Relaxed structures from a DFT study of gaseous InMe2(AsH3); name: (arsine)dimethylindium

They can include metastable forms and fragments. An ion may have rearranged or come apart. Learned potentials proposed many of the starting structures.

The neutral form of InMe2(AsH3) (1 As, 2 C, 9 H and 1 In atoms, doublet), relaxed in ωB97X-D3(BJ):
13
pbc="F F F"
In 0.987 0.505 0.383
C 1.148 0.625 -1.791
H 2.208 0.617 -2.09
H 0.652 -0.238 -2.265
H 0.695 1.551 -2.178
C 0.992 -1.449 1.357
H 0.514 -2.205 0.712
H 0.463 -1.419 2.322
H 2.028 -1.769 1.55
As -1.859 0.818 0.446
H -2.405 2.127 -0.071
H -2.501 0.895 1.81
H -2.922 -0.059 -0.184

The cation of InMe2(AsH3) (1 As, 2 C, 9 H and 1 In atoms, charge +1, singlet), relaxed in ωB97X-D3(BJ):
13
pbc="F F F"
In 0.695 -0.23 -0.112
C 1.151 0.749 -1.909
H 2.167 0.495 -2.244
H 0.43 0.451 -2.685
H 1.081 1.837 -1.762
C 1 -1.472 1.55
H 0.245 -2.273 1.555
H 0.893 -0.882 2.473
H 2.002 -1.92 1.522
As -1.923 0.655 0.332
H -2.269 2.06 -0.062
H -2.464 0.622 1.73
H -3.008 -0.092 -0.388

The anion of InMe2(AsH3) (1 As, 2 C, 9 H and 1 In atoms, charge -1, singlet), relaxed in ωB97X-D3(BJ):
13
pbc="F F F"
In -1.487 -0.35 0.735
C 0.252 0.888 1.584
H 0.808 0.402 2.407
H -0.234 1.789 2.012
H 0.979 1.244 0.829
C -1.436 0.703 -1.294
H -1.977 1.664 -1.17
H -0.408 0.95 -1.622
H -1.939 0.142 -2.102
As 1.82 -1.662 0.026
H 1.954 -2.844 -0.937
H 1.19 -0.773 -1.024
H 0.478 -2.152 0.557
